Relaxed crystal structures

Lu2SiO5 (C2/c), relaxed in r2SCAN:
{"group": "C2/c", "cell": {"a": 14.256, "b": 6.641, "c": 10.225, "beta": 122.16}, "sites": [["Lu", "8f", 0.0371, 0.2438, 0.4675], ["Lu", "8f", 0.1408, 0.1225, 0.8371], ["Si", "8f", 0.1823, 0.4076, 0.3067], ["O", "8f", 0.0177, 0.0969, 0.8976], ["O", "8f", 0.0889, 0.4918, 0.1367], ["O", "8f", 0.1203, 0.2108, 0.325], ["O", "8f", 0.2018, 0.1502, 0.6769], ["O", "8f", 0.202, 0.4281, 0.9367]]}

Sc2GeO5 (C2/c), relaxed in r2SCAN:
{"group": "C2/c", "cell": {"a": 13.96, "b": 6.533, "c": 10.139, "beta": 120.41}, "sites": [["Sc", "8f", 0.0476, 0.2479, 0.4959], ["Sc", "8f", 0.1384, 0.1192, 0.8477], ["Ge", "8f", 0.1824, 0.3978, 0.3117], ["O", "8f", 0.0108, 0.0975, 0.8894], ["O", "8f", 0.0748, 0.4656, 0.1302], ["O", "8f", 0.131, 0.1942, 0.37], ["O", "8f", 0.1981, 0.1654, 0.6933], ["O", "8f", 0.2028, 0.4098, 0.9412]]}

Sc2SnO5 (C2/c), relaxed in r2SCAN:
{"group": "C2/c", "cell": {"a": 14.091, "b": 6.739, "c": 10.251, "beta": 120.01}, "sites": [["Sc", "8f", 0.0635, 0.3009, 0.5311], ["Sc", "8f", 0.133, 0.1395, 0.8563], ["Sn", "8f", 0.1943, 0.3807, 0.3364], ["O", "8f", -0.0086, 0.13, 0.8687], ["O", "8f", 0.0623, 0.438, 0.1422], ["O", "8f", 0.1466, 0.1631, 0.4294], ["O", "8f", 0.2156, 0.2584, 0.7323], ["O", "8f", 0.1859, 0.4108, 0.9638]]}

Sc2GeO5 (C2/c), relaxed in r2SCAN:
{"group": "C2/c", "cell": {"a": 10.918, "b": 10.491, "c": 10.655, "beta": 93.48}, "sites": [["Sc", "8f", 0.0113, 0.1405, 0.4299], ["Sc", "8f", 0.1548, 0.3512, 0.9382], ["Sc", "8f", 0.1767, 0.3152, 0.2454], ["Ge", "4e", 0, 0.8564, 0.25], ["Ge", "8f", 0.1674, 0.3938, 0.544], ["O", "4e", 0, 0.237, 0.25], ["O", "8f", 0.0128, 0.0482, 0.6149], ["O", "8f", 0.0319, 0.3065, 0.5466], ["O", "8f", 0.1366, 0.2305, 0.7805], ["O", "8f", 0.1537, 0.4557, 0.1135], ["O", "8f", 0.1663, 0.2026, 0.075], ["O", "8f", 0.1761, 0.4536, 0.3881], ["O", "8f", 0.1971, 0.1775, 0.3962]]}
